Relaxed structures from a DFT study of Ge on S's site in free-standing monolayer 2H-WS2

They can include metastable forms and reference structures, such as a clean host or a free molecule. Learned potentials proposed many of the starting structures, and made any amorphous part.

A slab (GeS71W36, charge +2), relaxed in r2SCAN+rVV10:
108
Lattice="19.0199 0 0 -9.5099 16.4717 0 0 0 19" pbc="T T F"
S 0.001 1.843 7.432
S 3.175 1.859 7.52
S 15.845 1.859 7.517
S -1.605 4.559 7.522
S 1.606 4.558 7.524
S -7.919 15.539 7.516
S 7.92 15.539 7.515
S 6.341 1.841 7.582
S 9.51 1.837 7.588
S 12.679 1.841 7.579
S 4.764 4.58 7.58
S 7.928 4.579 7.592
S 11.092 4.58 7.591
S 14.256 4.581 7.577
S -3.176 7.316 7.578
S 0.001 7.315 7.565
S 3.177 7.315 7.579
S 6.344 7.321 7.593
S 9.51 7.321 7.597
S 12.676 7.321 7.591
S -4.76 10.063 7.59
S -1.588 10.064 7.58
S 1.588 10.063 7.581
S 4.761 10.062 7.59
S 7.927 10.062 7.594
S 11.093 10.063 7.594
S -6.35 12.806 7.585
S -3.174 12.81 7.583
S 0 12.811 7.582
S 3.175 12.809 7.581
S 6.351 12.806 7.584
S 9.511 12.802 7.578
S -4.748 15.559 7.569
S -1.583 15.56 7.581
S 1.583 15.56 7.579
S 4.749 15.559 7.567
W 0 0.067 8.991
W -1.544 2.709 9.042
W 1.543 2.709 9.045
W 3.147 0.029 9.095
W 6.338 0.007 9.14
W 9.51 0.003 9.147
W 12.683 0.007 9.137
W 15.874 0.03 9.093
W 4.74 2.75 9.138
W 14.281 2.75 9.134
W 0 5.446 9.094
W 3.163 5.473 9.134
W 15.857 5.473 9.131
W -1.585 8.223 9.136
W 1.585 8.223 9.137
W -3.172 10.979 9.148
W 0 10.976 9.143
W 3.173 10.979 9.148
W -4.764 13.733 9.141
W -1.588 13.728 9.144
W 1.589 13.728 9.143
W 4.764 13.733 9.139
W 7.943 13.736 9.136
W 11.078 13.735 9.137
W 7.922 2.749 9.154
W 11.098 2.749 9.152
W 6.34 5.49 9.155
W 9.51 5.491 9.16
W 12.68 5.49 9.153
W 4.754 8.23 9.153
W 7.925 8.235 9.161
W 11.095 8.235 9.161
W 14.266 8.23 9.152
W 6.344 10.981 9.156
W 9.51 10.979 9.159
W 12.677 10.981 9.156
S -1.545 4.498 10.647
S 1.545 4.498 10.649
S 3.092 1.833 10.659
S 6.324 1.831 10.706
S 9.511 1.83 10.715
S 12.697 1.831 10.703
S 15.927 1.833 10.656
S 4.743 4.572 10.706
S 7.922 4.573 10.722
S 11.099 4.573 10.721
S 14.278 4.572 10.703
S -3.157 7.302 10.702
S 0 7.276 10.681
S 3.158 7.302 10.704
S 6.335 7.318 10.722
S 9.511 7.32 10.726
S 12.686 7.318 10.72
S -4.752 10.064 10.716
S -1.582 10.054 10.705
S 1.583 10.055 10.705
S 4.753 10.064 10.716
S 7.924 10.067 10.724
S 11.097 10.067 10.724
S -6.349 12.826 10.705
S -3.176 12.817 10.707
S 0.001 12.81 10.705
S 3.177 12.817 10.706
S 6.35 12.827 10.704
S 9.51 12.817 10.712
S -7.942 15.636 10.66
S -4.778 15.579 10.684
S -1.589 15.559 10.707
S 1.591 15.559 10.705
S 4.778 15.579 10.681
S 7.943 15.636 10.659
Ge 0.003 0.931 11.568

A slab (GeS71W36, charge +2), relaxed in r2SCAN+rVV10:
108
Lattice="19.0199 0 0 -9.5099 16.4717 0 0 0 19" pbc="T T F"
S -0.008 1.834 7.466
S 15.845 1.856 7.542
S -1.61 4.566 7.541
S 3.18 1.849 7.56
S 6.339 1.843 7.609
S 9.51 1.836 7.611
S 12.68 1.838 7.602
S 1.597 4.56 7.552
S 4.762 4.576 7.607
S 7.927 4.578 7.615
S 11.092 4.578 7.613
S 14.256 4.58 7.599
S -3.177 7.316 7.601
S -0.001 7.315 7.592
S 3.175 7.312 7.604
S 6.343 7.32 7.615
S 9.51 7.32 7.618
S 12.676 7.321 7.612
S -4.76 10.063 7.611
S -1.587 10.063 7.602
S 1.589 10.062 7.603
S 4.761 10.063 7.612
S 7.927 10.064 7.615
S 11.093 10.063 7.615
S -6.352 12.805 7.608
S -3.174 12.808 7.604
S 0.001 12.811 7.604
S 3.175 12.81 7.603
S 6.35 12.811 7.605
S 9.513 12.804 7.608
S -7.937 15.538 7.56
S -4.751 15.554 7.596
S -1.584 15.561 7.604
S 1.587 15.56 7.603
S 4.759 15.56 7.593
S 7.944 15.553 7.552
W 3.145 0.014 9.123
W 15.888 0.024 9.123
W 0.014 0.076 9.064
W -1.555 2.727 9.062
W 1.526 2.695 9.064
W -0.002 5.445 9.122
W 6.336 0.006 9.166
W 9.512 0.002 9.17
W 12.688 0.006 9.161
W 7.925 2.748 9.179
W 11.1 2.748 9.174
W 14.28 2.749 9.157
W 4.745 2.752 9.167
W 3.159 5.469 9.159
W 6.341 5.491 9.179
W 9.511 5.491 9.182
W 12.68 5.49 9.175
W 15.854 5.475 9.157
W -1.587 8.225 9.16
W 1.585 8.224 9.161
W 4.754 8.229 9.176
W 7.925 8.235 9.181
W 11.095 8.235 9.182
W 14.265 8.23 9.174
W -3.171 10.978 9.169
W 0.001 10.976 9.165
W 3.172 10.98 9.169
W 6.345 10.985 9.176
W 9.51 10.979 9.18
W 12.677 10.979 9.178
W -4.762 13.726 9.166
W -1.588 13.728 9.166
W 1.59 13.728 9.165
W 4.765 13.732 9.162
W 7.938 13.746 9.16
W 11.084 13.731 9.168
S 3.105 1.807 10.713
S 6.331 1.83 10.732
S 9.514 1.829 10.738
S 12.699 1.83 10.727
S 15.93 1.836 10.674
S -1.55 4.503 10.673
S 1.54 4.499 10.681
S 4.745 4.576 10.732
S 7.925 4.575 10.745
S 11.1 4.573 10.742
S 14.275 4.57 10.727
S -3.16 7.305 10.726
S -0.003 7.279 10.705
S 3.158 7.302 10.728
S 6.336 7.321 10.744
S 9.51 7.32 10.747
S 12.684 7.318 10.742
S -4.752 10.062 10.737
S -1.582 10.056 10.727
S 1.583 10.056 10.727
S 4.754 10.066 10.736
S 7.923 10.068 10.744
S 11.095 10.066 10.745
S -6.344 12.819 10.732
S -3.173 12.813 10.729
S 0.001 12.81 10.726
S 3.178 12.817 10.728
S 6.35 12.831 10.729
S 9.504 12.819 10.733
S -7.937 15.623 10.714
S -4.776 15.568 10.712
S -1.588 15.558 10.73
S 1.595 15.559 10.728
S 4.789 15.579 10.706
S 7.969 15.634 10.682
Ge 0.712 1.416 11.534

A slab (GeS71W36, charge +2, net moment 2 μB), relaxed in r2SCAN+rVV10:
108
Lattice="19.0199 0 0 -9.5099 16.4717 0 0 0 19" pbc="T T F"
S -0.005 1.808 7.58
S -1.605 4.577 7.632
S 1.605 4.563 7.642
S -7.922 15.528 7.639
S 7.93 15.535 7.65
S 3.16 1.841 7.661
S 6.332 1.833 7.718
S 9.51 1.83 7.729
S 12.69 1.832 7.719
S 15.86 1.837 7.664
S 4.758 4.564 7.713
S 7.923 4.565 7.727
S 11.094 4.565 7.724
S 14.258 4.564 7.704
S -3.176 7.319 7.688
S 0.003 7.327 7.677
S 3.178 7.31 7.7
S 6.341 7.306 7.719
S 9.507 7.304 7.721
S 12.676 7.308 7.71
S 7.923 10.049 7.71
S 11.095 10.049 7.705
S -4.756 10.057 7.701
S -1.584 10.067 7.695
S 1.592 10.065 7.7
S 4.759 10.054 7.712
S -6.336 12.795 7.69
S -3.166 12.809 7.701
S 0.005 12.813 7.709
S 3.175 12.809 7.709
S 6.343 12.798 7.701
S 9.508 12.789 7.689
S -4.751 15.554 7.694
S -1.582 15.56 7.715
S 1.59 15.56 7.718
S 4.759 15.554 7.704
W 0.018 0.015 9.173
W 15.891 0.002 9.23
W 1.5 2.727 9.162
W -1.507 2.754 9.164
W -3.162 5.481 9.243
W -0.005 5.46 9.206
W -1.586 8.23 9.246
W 7.937 13.723 9.247
W 11.092 13.718 9.238
W -6.377 16.468 9.222
W 12.694 0.001 9.275
W 4.726 2.736 9.27
W 7.917 2.739 9.289
W 11.104 2.739 9.288
W 14.295 2.741 9.267
W 3.156 5.472 9.256
W 6.334 5.48 9.283
W 9.51 5.479 9.288
W 12.684 5.484 9.276
W 1.586 8.227 9.252
W 4.753 8.222 9.274
W 7.924 8.225 9.28
W 11.095 8.225 9.275
W 14.267 8.226 9.263
W -3.17 10.976 9.26
W 0.003 10.974 9.261
W 3.174 10.976 9.268
W 6.344 10.973 9.27
W 9.512 10.968 9.264
W 12.679 10.974 9.261
W -4.76 13.72 9.254
W -1.586 13.725 9.268
W 1.591 13.724 9.272
W 4.768 13.723 9.264
W -3.179 16.47 9.27
W 0.003 16.468 9.282
S 3.057 1.814 10.777
S 6.311 1.82 10.837
S 9.511 1.824 10.846
S 12.712 1.826 10.837
S 15.962 1.826 10.783
S -1.548 4.544 10.776
S 1.528 4.519 10.776
S 4.731 4.561 10.831
S 7.918 4.567 10.849
S 11.104 4.569 10.846
S 14.288 4.57 10.823
S -3.158 7.307 10.813
S -0.002 7.287 10.792
S 3.154 7.302 10.822
S 6.333 7.312 10.841
S 9.511 7.315 10.842
S 12.688 7.315 10.833
S -4.753 10.06 10.822
S -1.583 10.053 10.816
S 1.584 10.053 10.821
S 4.755 10.059 10.831
S 7.928 10.062 10.833
S 11.098 10.062 10.828
S -6.348 12.813 10.813
S -3.177 12.808 10.821
S 0.001 12.803 10.826
S 3.181 12.809 10.829
S 6.356 12.816 10.822
S 9.515 12.81 10.811
S -7.948 15.576 10.782
S -4.789 15.561 10.805
S -1.594 15.551 10.834
S 1.598 15.553 10.837
S 4.794 15.565 10.813
S 7.969 15.591 10.785
Ge -0.085 1.74 11.42

A slab (GeS71W36, net moment 2 μB), relaxed in r2SCAN+rVV10:
108
Lattice="19.0199 0 0 -9.5099 16.4717 0 0 0 19" pbc="T T F"
S 0.001 1.83 7.659
S 3.175 1.833 7.688
S 6.341 1.831 7.719
S 9.51 1.831 7.722
S 12.68 1.831 7.715
S 15.847 1.834 7.686
S -1.589 4.577 7.685
S 1.591 4.576 7.687
S 4.757 4.576 7.718
S 7.925 4.575 7.723
S 11.095 4.575 7.721
S 14.264 4.576 7.714
S -3.171 7.321 7.715
S 0.001 7.322 7.712
S 3.172 7.32 7.717
S 6.34 7.32 7.723
S 9.51 7.321 7.723
S 12.68 7.321 7.721
S -4.756 10.066 7.722
S -1.585 10.067 7.718
S 1.587 10.066 7.718
S 4.757 10.065 7.722
S 7.926 10.066 7.722
S 11.095 10.066 7.723
S -6.341 12.81 7.719
S -3.17 12.811 7.72
S 0 12.811 7.72
S 3.171 12.81 7.718
S 6.342 12.81 7.717
S 9.511 12.809 7.717
S -7.925 15.551 7.689
S -4.753 15.555 7.715
S -1.584 15.557 7.72
S 1.585 15.557 7.718
S 4.755 15.556 7.712
S 7.928 15.551 7.687
W 0.001 0.031 9.225
W -1.557 2.73 9.224
W 1.559 2.73 9.225
W 3.155 0.009 9.26
W 6.338 0.001 9.28
W 9.511 0 9.283
W 12.684 0.002 9.277
W 15.867 0.009 9.257
W 4.747 2.744 9.275
W 7.923 2.744 9.285
W 11.098 2.745 9.283
W 14.274 2.744 9.271
W -3.165 5.484 9.27
W 0 5.472 9.257
W 3.165 5.483 9.273
W 6.339 5.489 9.284
W 9.51 5.489 9.285
W 12.682 5.489 9.281
W -4.753 8.234 9.283
W -1.585 8.233 9.277
W 1.586 8.233 9.278
W 4.754 8.234 9.285
W 7.925 8.236 9.286
W 11.096 8.236 9.285
W -6.34 10.983 9.285
W -3.169 10.981 9.283
W 0.001 10.98 9.281
W 3.171 10.981 9.283
W 6.342 10.983 9.284
W 9.51 10.983 9.284
W -7.927 13.734 9.274
W -4.757 13.727 9.28
W -1.585 13.727 9.283
W 1.587 13.727 9.281
W 4.759 13.728 9.278
W 7.929 13.734 9.273
S 3.125 1.829 10.82
S 6.329 1.829 10.843
S 9.511 1.829 10.846
S 12.692 1.83 10.84
S 15.894 1.83 10.817
S -1.562 4.538 10.817
S 1.562 4.537 10.818
S 4.747 4.571 10.84
S 7.924 4.574 10.848
S 11.099 4.574 10.846
S 14.274 4.571 10.836
S -3.163 7.311 10.84
S 0 7.303 10.83
S 3.164 7.311 10.842
S 6.338 7.319 10.848
S 9.511 7.32 10.848
S 12.683 7.319 10.846
S -4.754 10.065 10.846
S -1.583 10.062 10.843
S 1.585 10.062 10.843
S 4.755 10.066 10.846
S 7.925 10.068 10.847
S 11.095 10.068 10.847
S -6.345 12.821 10.843
S -3.172 12.813 10.845
S 0.001 12.811 10.844
S 3.174 12.814 10.843
S 6.346 12.822 10.841
S 9.51 12.821 10.84
S -7.946 15.596 10.82
S -4.77 15.565 10.834
S -1.587 15.557 10.845
S 1.59 15.558 10.843
S 4.772 15.566 10.83
S 7.947 15.596 10.818
Ge 0 1.831 11.341

A slab (GeS71W36), relaxed in r2SCAN+rVV10:
108
Lattice="19.0199 0 0 -9.5099 16.4717 0 0 0 19" pbc="T T F"
S 0.021 1.846 7.659
S 3.201 1.829 7.697
S 6.356 1.828 7.726
S 9.513 1.83 7.735
S 12.669 1.831 7.724
S 15.825 1.837 7.676
S -1.576 4.545 7.728
S 1.598 4.597 7.702
S 4.776 4.588 7.718
S 7.941 4.582 7.736
S 11.105 4.582 7.746
S 14.274 4.581 7.749
S -0.005 7.313 7.747
S 3.176 7.333 7.731
S 6.353 7.333 7.738
S 1.577 10.062 7.742
S 4.757 10.068 7.739
S 7.936 10.073 7.749
S -0.014 12.801 7.745
S 3.157 12.8 7.729
S 6.338 12.802 7.728
S -1.591 15.549 7.739
S 1.57 15.548 7.727
S 4.73 15.541 7.705
S 7.922 15.535 7.68
S -7.948 15.581 7.727
S -4.76 15.553 7.742
S -3.167 7.302 7.765
S 9.524 7.33 7.754
S 12.689 7.324 7.765
S -4.76 10.063 7.772
S -1.595 10.055 7.76
S 11.102 10.074 7.766
S -6.355 12.823 7.765
S -3.183 12.805 7.759
S 9.519 12.819 7.752
W 15.846 0 9.247
W 18.926 0.074 9.225
W 17.439 2.626 9.226
W 1.605 2.746 9.248
W 3.167 0.042 9.281
W 6.339 0.003 9.297
W 7.931 2.748 9.296
W 11.097 2.743 9.299
W 14.266 2.73 9.285
W 4.768 2.755 9.275
W -3.15 5.459 9.314
W 0.032 5.462 9.286
W 3.185 5.493 9.278
W 6.353 5.497 9.293
W 9.519 5.493 9.309
W 12.688 5.486 9.317
W -4.747 8.227 9.332
W -1.582 8.221 9.321
W 1.587 8.23 9.302
W 4.76 8.239 9.299
W 7.932 8.243 9.311
W 11.102 8.241 9.326
W -6.344 10.993 9.333
W -3.173 10.978 9.327
W -0.004 10.974 9.312
W 3.166 10.977 9.3
W 6.34 10.985 9.303
W 9.51 10.992 9.32
W -4.765 13.735 9.319
W -1.591 13.725 9.31
W 1.579 13.722 9.296
W 4.747 13.72 9.283
W 7.915 13.739 9.29
W -7.942 13.762 9.315
W -0.004 16.469 9.297
W 3.16 16.467 9.28
S 15.868 1.789 10.831
S 3.17 1.856 10.841
S -1.527 4.457 10.825
S 1.607 4.551 10.841
S 4.764 4.578 10.844
S 4.758 15.559 10.83
S 7.902 15.603 10.83
S -7.992 15.672 10.824
S 6.338 1.837 10.853
S 9.511 1.828 10.86
S 12.684 1.817 10.852
S 14.279 4.549 10.868
S 7.929 4.576 10.862
S 11.1 4.567 10.872
S -3.153 7.289 10.885
S 0.011 7.29 10.862
S 3.176 7.312 10.857
S 6.343 7.322 10.864
S 9.512 7.321 10.878
S 12.685 7.312 10.888
S -4.755 10.066 10.892
S -1.581 10.056 10.882
S 1.587 10.058 10.868
S 4.754 10.067 10.863
S 7.921 10.075 10.875
S 11.091 10.075 10.889
S -6.358 12.843 10.885
S -3.175 12.819 10.881
S 0 12.811 10.868
S 3.168 12.812 10.856
S 6.332 12.824 10.855
S 9.496 12.839 10.87
S -4.772 15.58 10.859
S -1.59 15.561 10.865
S 1.585 15.554 10.854
Ge 0.128 1.914 11.341

A slab (GeS71W36, net moment 2 μB), relaxed in r2SCAN+rVV10:
108
Lattice="19.0199 0 0 -9.5099 16.4717 0 0 0 19" pbc="T T F"
S 12.679 1.83 7.849
S 15.842 1.826 7.836
S -1.583 4.577 7.846
S 1.59 4.603 7.836
S 4.762 4.575 7.844
S 7.932 4.573 7.845
S 3.173 7.332 7.838
S 6.346 7.321 7.838
S 9.518 7.319 7.845
S 1.579 10.07 7.841
S 4.753 10.068 7.836
S 7.929 10.064 7.839
S -0.007 12.813 7.85
S 3.162 12.811 7.839
S 6.333 12.804 7.837
S 9.515 12.808 7.849
S 7.905 15.538 7.831
S 1.579 15.557 7.847
S 4.749 15.555 7.846
S 0.01 1.827 7.903
S 3.176 1.825 7.861
S 6.343 1.827 7.854
S 9.511 1.829 7.851
S 11.101 4.574 7.85
S 14.271 4.573 7.857
S -3.169 7.319 7.855
S -0.003 7.323 7.852
S 12.686 7.318 7.853
S -4.754 10.065 7.857
S -1.59 10.067 7.852
S 11.101 10.064 7.85
S -6.338 12.812 7.859
S -3.175 12.814 7.859
S -7.922 15.559 7.866
S -4.762 15.56 7.869
S -1.591 15.557 7.856
W 3.17 0.005 9.434
W 6.341 0.002 9.423
W 9.508 -0.001 9.415
W 12.674 -0.002 9.41
W 7.929 2.746 9.413
W 11.097 2.744 9.414
W 14.264 2.738 9.415
W 17.412 2.742 9.398
W 1.612 2.801 9.426
W 4.766 2.75 9.415
W -3.164 5.491 9.419
W 0.019 5.492 9.414
W 3.18 5.507 9.402
W 6.347 5.495 9.404
W 9.514 5.49 9.409
W 12.683 5.488 9.416
W -4.752 8.234 9.419
W -1.586 8.238 9.416
W 1.588 8.244 9.405
W 4.759 8.24 9.399
W 7.928 8.235 9.403
W 11.098 8.234 9.412
W -6.339 10.98 9.419
W -3.171 10.982 9.419
W -0.002 10.982 9.411
W 3.168 10.982 9.402
W 6.339 10.976 9.4
W 9.51 10.976 9.408
W -4.757 13.726 9.426
W -1.587 13.727 9.418
W 1.582 13.726 9.408
W 4.748 13.719 9.402
W 7.915 13.713 9.403
W 11.095 13.72 9.42
W 9.462 16.43 9.421
W 6.345 16.458 9.408
S 3.185 1.846 10.989
S 6.346 1.835 10.981
S 9.512 1.83 10.977
S 12.678 1.825 10.976
S 15.855 1.813 10.973
S -1.568 4.564 10.972
S 1.605 4.617 10.989
S 4.765 4.588 10.969
S 7.928 4.579 10.971
S 11.096 4.574 10.976
S 14.268 4.571 10.978
S -3.166 7.32 10.982
S 0.005 7.327 10.972
S 3.178 7.334 10.966
S 6.343 7.325 10.965
S 9.51 7.32 10.971
S 12.68 7.318 10.979
S -4.755 10.064 10.982
S -1.583 10.068 10.979
S 1.587 10.069 10.97
S 4.755 10.066 10.963
S 7.922 10.062 10.967
S 11.092 10.063 10.975
S -6.343 12.808 10.986
S -3.169 12.811 10.985
S 0.002 12.811 10.975
S 3.167 12.808 10.968
S 6.33 12.8 10.965
S 9.502 12.801 10.972
S 4.75 15.549 10.967
S 7.894 15.526 10.987
S -7.938 15.551 10.985
S -4.753 15.557 10.989
S -1.583 15.556 10.982
S 1.584 15.553 10.974
Ge 0.074 1.806 11.169

A slab (GeS71W36, charge +1, net moment 1 μB), relaxed in r2SCAN+rVV10:
108
Lattice="19.0199 0 0 -9.5099 16.4717 0 0 0 19" pbc="T T F"
S 0.013 1.824 7.589
S 1.605 4.59 7.643
S 7.922 15.531 7.642
S 3.173 1.841 7.667
S 6.34 1.836 7.718
S 9.512 1.835 7.729
S 12.684 1.838 7.719
S 15.853 1.85 7.663
S -1.6 4.561 7.664
S 4.769 4.577 7.703
S 7.934 4.575 7.725
S 11.101 4.575 7.732
S 14.265 4.575 7.724
S -3.175 7.312 7.72
S -0.004 7.329 7.695
S 3.178 7.33 7.696
S 6.349 7.32 7.714
S 9.518 7.316 7.729
S 12.683 7.316 7.732
S -4.759 10.061 7.73
S -1.593 10.068 7.716
S 1.581 10.071 7.704
S 4.757 10.065 7.707
S 7.931 10.059 7.714
S 11.1 10.059 7.726
S -6.346 12.809 7.72
S -3.177 12.812 7.723
S -0.008 12.815 7.717
S 3.163 12.811 7.704
S 6.336 12.799 7.696
S 9.516 12.799 7.705
S -7.934 15.549 7.668
S -4.758 15.558 7.716
S -1.589 15.561 7.722
S 1.579 15.562 7.715
S 4.745 15.555 7.694
W 3.137 0.02 9.241
W 15.88 0.001 9.224
W 18.978 0.039 9.178
W -1.514 2.701 9.174
W 1.535 2.761 9.179
W 0.015 5.462 9.225
W 3.17 5.491 9.249
W 7.924 13.727 9.249
W 6.331 0.007 9.281
W 9.508 0.002 9.286
W 12.684 0.002 9.272
W 7.922 2.747 9.289
W 11.103 2.745 9.292
W 14.289 2.74 9.275
W 4.739 2.752 9.266
W -3.153 5.471 9.276
W 6.343 5.492 9.278
W 9.514 5.488 9.294
W 12.686 5.487 9.295
W -4.751 8.229 9.293
W -1.585 8.23 9.273
W 1.588 8.234 9.26
W 4.757 8.235 9.27
W 7.927 8.234 9.284
W 11.099 8.233 9.295
W -3.173 10.981 9.287
W -0.002 10.979 9.275
W 3.169 10.981 9.268
W 6.341 10.98 9.27
W 9.51 10.978 9.28
W 12.676 10.983 9.291
W -4.766 13.731 9.282
W -1.591 13.73 9.284
W 1.585 13.728 9.274
W 4.757 13.724 9.259
W 11.081 13.738 9.268
S 3.089 1.842 10.796
S 6.318 1.836 10.842
S 12.703 1.823 10.842
S 15.942 1.81 10.787
S -1.522 4.501 10.786
S 1.567 4.55 10.79
S 4.743 4.579 10.827
S 14.286 4.562 10.845
S -3.152 7.303 10.844
S 0.006 7.291 10.81
S 3.165 7.314 10.823
S 6.336 7.322 10.842
S -1.581 10.059 10.841
S 1.586 10.059 10.831
S 4.753 10.067 10.833
S 7.921 10.069 10.842
S -6.356 12.829 10.843
S -3.178 12.817 10.847
S 0.001 12.811 10.839
S 3.175 12.814 10.83
S 6.342 12.819 10.823
S 9.5 12.821 10.828
S -7.977 15.625 10.795
S -4.788 15.576 10.826
S -1.594 15.56 10.847
S 1.592 15.556 10.84
S 4.783 15.566 10.809
S 7.936 15.585 10.79
S 9.51 1.829 10.852
S 7.92 4.576 10.852
S 11.101 4.571 10.858
S 9.509 7.321 10.855
S 12.686 7.317 10.859
S -4.754 10.066 10.853
S 11.092 10.07 10.853
Ge 0.143 1.747 11.411

A slab (GeS71W36, charge +1, net moment 3 μB), relaxed in r2SCAN+rVV10:
108
Lattice="19.0199 0 0 -9.5099 16.4717 0 0 0 19" pbc="T T F"
S 0 1.83 7.814
S 3.178 1.833 7.794
S 6.344 1.83 7.805
S 9.51 1.83 7.805
S 12.677 1.83 7.806
S 15.842 1.833 7.796
S -1.592 4.581 7.796
S 1.591 4.581 7.794
S 4.758 4.577 7.806
S 7.926 4.575 7.803
S 11.094 4.575 7.804
S 14.262 4.577 7.808
S -3.172 7.323 7.806
S 0 7.318 7.812
S 3.172 7.324 7.805
S 6.341 7.321 7.802
S 9.51 7.32 7.803
S 12.679 7.321 7.804
S -4.755 10.065 7.806
S -1.585 10.066 7.804
S 1.585 10.066 7.804
S 4.755 10.066 7.805
S 7.925 10.064 7.803
S 11.095 10.064 7.803
S -6.338 12.807 7.805
S -3.17 12.81 7.804
S 0 12.811 7.806
S 3.17 12.811 7.804
S 6.338 12.808 7.805
S 9.51 12.807 7.806
S -7.923 15.547 7.794
S 7.924 15.548 7.794
S -4.757 15.557 7.811
S -1.584 15.556 7.804
S 1.585 15.556 7.804
S 4.757 15.557 7.812
W 3.16 0.005 9.367
W 6.344 0.001 9.369
W 9.51 -0.001 9.368
W 12.677 0.001 9.37
W 15.86 0.005 9.368
W 1.593 2.75 9.354
W 4.76 2.746 9.368
W 7.926 2.746 9.368
W 11.094 2.746 9.369
W 14.259 2.746 9.37
W 17.428 2.749 9.356
W -3.174 5.495 9.37
W 0 5.479 9.368
W 3.173 5.495 9.368
W 6.344 5.492 9.367
W 9.51 5.49 9.367
W 12.676 5.492 9.368
W -1.588 8.238 9.37
W 1.588 8.238 9.369
W 4.757 8.236 9.368
W 7.925 8.235 9.367
W 11.094 8.235 9.367
W 14.263 8.236 9.369
W -3.17 10.981 9.368
W 0 10.98 9.368
W 3.17 10.981 9.368
W 6.341 10.979 9.368
W 9.51 10.976 9.367
W 12.679 10.978 9.369
W -7.923 13.721 9.369
W -4.755 13.722 9.369
W -1.586 13.726 9.368
W 1.586 13.726 9.368
W 4.755 13.722 9.369
W 7.924 13.721 9.369
W 9.51 16.462 9.353
S 3.173 1.828 10.929
S 6.344 1.829 10.932
S 9.51 1.83 10.932
S 12.675 1.829 10.934
S 15.847 1.827 10.931
S -1.585 4.579 10.931
S 1.585 4.578 10.93
S 4.761 4.579 10.93
S 7.926 4.576 10.931
S 11.093 4.576 10.932
S 14.258 4.579 10.932
S -3.172 7.325 10.934
S 0 7.317 10.928
S 3.172 7.325 10.932
S 6.342 7.321 10.931
S 9.51 7.32 10.93
S 12.677 7.321 10.932
S -4.755 10.065 10.932
S -1.584 10.067 10.933
S 1.585 10.067 10.933
S 4.756 10.065 10.932
S 7.925 10.063 10.931
S 11.095 10.063 10.932
S -6.337 12.807 10.933
S -3.169 12.811 10.933
S 0 12.811 10.93
S 3.169 12.81 10.933
S 6.338 12.807 10.933
S 9.51 12.804 10.931
S -7.922 15.555 10.929
S -4.758 15.558 10.928
S -1.584 15.555 10.933
S 1.584 15.555 10.933
S 4.758 15.557 10.929
S 7.923 15.555 10.93
Ge 0.003 1.828 11.206

A slab (GeS71W36, charge +1, net moment 1 μB), relaxed in HSE06:
108
Lattice="18.9535 0 0 -9.4768 16.4142 0 0 0 19" pbc="T T F"
S 0.013 1.818 7.578
S 1.6 4.576 7.631
S 7.893 15.476 7.63
S 3.164 1.835 7.655
S 6.317 1.83 7.708
S 9.479 1.829 7.717
S 12.64 1.833 7.708
S 15.799 1.845 7.652
S -1.594 4.544 7.655
S 4.752 4.561 7.693
S 7.906 4.559 7.714
S 11.063 4.56 7.721
S 14.217 4.559 7.714
S -3.164 7.286 7.71
S -0.005 7.304 7.684
S 3.167 7.305 7.685
S 6.327 7.295 7.704
S 9.485 7.291 7.718
S 12.639 7.29 7.722
S -4.743 10.026 7.72
S -1.588 10.033 7.705
S 1.575 10.036 7.693
S 4.74 10.03 7.697
S 7.903 10.025 7.704
S 11.061 10.025 7.715
S -6.325 12.765 7.71
S -3.167 12.768 7.712
S -0.009 12.771 7.705
S 3.151 12.766 7.692
S 6.314 12.755 7.685
S 9.483 12.755 7.695
S -7.906 15.495 7.656
S -4.743 15.504 7.705
S -1.585 15.508 7.711
S 1.573 15.508 7.704
S 4.727 15.501 7.681
W 3.124 0.021 9.226
W 15.822 0.001 9.207
W 18.911 0.036 9.158
W -1.509 2.691 9.16
W 1.533 2.753 9.16
W 0.014 5.445 9.209
W 3.158 5.471 9.234
W 1.581 8.206 9.244
W 4.74 13.677 9.243
W 7.896 13.681 9.234
W 6.307 0.008 9.265
W 9.474 0.002 9.269
W 12.64 0.003 9.255
W 4.722 2.742 9.25
W 7.894 2.738 9.273
W 11.065 2.736 9.276
W 14.24 2.73 9.261
W -3.142 5.451 9.262
W 6.32 5.473 9.263
W 9.481 5.469 9.278
W 12.643 5.467 9.28
W -4.734 8.2 9.278
W -1.58 8.201 9.257
W 4.74 8.207 9.255
W 7.9 8.206 9.268
W 11.06 8.205 9.279
W -3.162 10.943 9.271
W -0.003 10.942 9.259
W 3.157 10.943 9.253
W 6.319 10.942 9.255
W 9.476 10.941 9.265
W 12.631 10.946 9.276
W -4.75 13.684 9.266
W -1.587 13.682 9.267
W 1.578 13.681 9.258
W 11.041 13.693 9.253
S 3.077 1.837 10.778
S 6.295 1.83 10.821
S 9.477 1.823 10.831
S 12.659 1.817 10.822
S 15.887 1.802 10.769
S -1.514 4.485 10.769
S 1.56 4.534 10.77
S 14.237 4.546 10.827
S 4.726 4.563 10.808
S 7.893 4.561 10.831
S 11.063 4.555 10.838
S -3.141 7.278 10.824
S 0.007 7.266 10.79
S 3.153 7.289 10.803
S 6.313 7.297 10.822
S 9.476 7.296 10.834
S 12.642 7.291 10.839
S -4.738 10.031 10.833
S -1.576 10.024 10.82
S 1.58 10.025 10.81
S 4.736 10.032 10.812
S 7.893 10.035 10.822
S 11.052 10.035 10.833
S -6.335 12.785 10.823
S -3.167 12.773 10.826
S 0 12.767 10.818
S 3.164 12.769 10.809
S 6.32 12.775 10.803
S 9.466 12.778 10.809
S -4.773 15.523 10.805
S -1.589 15.507 10.825
S 1.586 15.502 10.819
S 4.765 15.511 10.788
S 7.907 15.534 10.769
S -7.952 15.573 10.778
Ge 0.165 1.729 11.422
